Relaxed structures: I41/amd MoB(001) on Im-3m W(100)

1 cell of MoB(001) on 1 of W(100), with [100] along [001]; the film is strained by +1.4% and +1.4% in the plane and −0.9% along its normal. The learned potential PET-MAD placed the film on the substrate, for up to three pairs of terminations. DFT then relaxed up to 6 Å on each side of the interface, with the rest of the substrate held and the rest of the film rigid, and the same atoms of each slab alone.

The interface (6 B, 6 Mo and 8 W atoms), relaxed in r2SCAN+rVV10:
20
Lattice="3.1589 0 0 0 3.1589 0 0 0 38.4" pbc="T T F"
W 1.586 1.579 7.304
W 0.002 0.001 8.7
W 1.58 1.579 10.35
W 0 0 11.894
W 1.58 1.58 13.485
W 0.001 0.001 15.058
W 1.581 1.58 16.637
W 0.002 0.002 18.21
B 0.003 1.581 19.977
Mo 1.582 0.002 20.552
Mo 0.003 1.582 22.337
B 1.582 0.003 23.034
B 0.003 0.003 24.06
Mo 1.583 1.582 24.76
Mo 0.004 0.003 26.528
B 1.582 1.582 27.213
B 1.581 0.001 28.294
Mo 0.004 1.581 28.906
Mo 1.582 0.004 30.792
B 0.003 1.586 31.121

The strained slab of I41/amd MoB(001) alone (6 B and 6 Mo atoms), relaxed in r2SCAN+rVV10:
12
Lattice="3.1589 0 0 0 3.1589 0 0 0 24" pbc="T T F"
B 0.008 1.583 6.477
Mo 1.587 0.004 6.878
Mo 0.008 1.583 8.723
B 1.587 0.004 9.374
B 0.008 0.004 10.425
Mo 1.587 1.583 11.113
Mo 0.008 0.004 12.882
B 1.586 1.583 13.567
B 1.586 0.003 14.647
Mo 0.008 1.582 15.26
Mo 1.586 0.005 17.146
B 0.008 1.587 17.475
